Relaxed crystal structures

ZrWO4 (I41/amd), relaxed in r2SCAN+U:
{"group": "I4_1/amd", "origin": 2, "cell": {"a": 5.026, "c": 10.055}, "sites": [["Zr", "4a", 0, 0.75, 0.125], ["W", "4b", 0, 0.25, 0.375], ["O", "16f", 0.2561, 0, 0]]}

TaWO5 (P-1), relaxed in r2SCAN+U:
{"group": "P-1", "cell": {"a": 6.872, "b": 4.827, "c": 5.487, "alpha": 90.76, "beta": 101.25, "gamma": 70.11}, "sites": [["W", "2i", 0.299, 0.0984, 0.2867], ["Ta", "2i", 0.7376, 0.3796, 0.2141], ["O", "2i", 0.0063, 0.105, 0.2491], ["O", "2i", 0.7793, 0.6646, 0.0134], ["O", "2i", 0.2266, 0.4281, 0.4877], ["O", "2i", 0.5919, 0.1416, 0.3608], ["O", "2i", 0.4051, 0.7372, 0.1329]]}

ZrWO4 (P2/c), relaxed in r2SCAN+U:
{"group": "P2/c", "cell": {"a": 4.779, "b": 5.707, "c": 5.354, "beta": 92.34}, "sites": [["Zr", "2e", 0, 0.173, 0.25], ["W", "2f", 0.5, 0.6576, 0.25], ["O", "4g", 0.2279, 0.1172, 0.5875], ["O", "4g", 0.2807, 0.389, 0.0815]]}

ZrWO4 (P-1), no spin, relaxed in r2SCAN+U:
{"group": "P-1", "cell": {"a": 4.846, "b": 5.65, "c": 5.166, "alpha": 86.95, "beta": 96.36, "gamma": 91.55}, "sites": [["Zr", "2i", 0.0273, 0.1728, 0.2327], ["W", "2i", 0.4961, 0.6239, 0.2956], ["O", "2i", 0.2378, 0.1256, 0.6084], ["O", "2i", 0.7717, 0.1247, 0.8858], ["O", "2i", 0.2843, 0.3989, 0.0467], ["O", "2i", 0.7544, 0.3582, 0.4182]]}
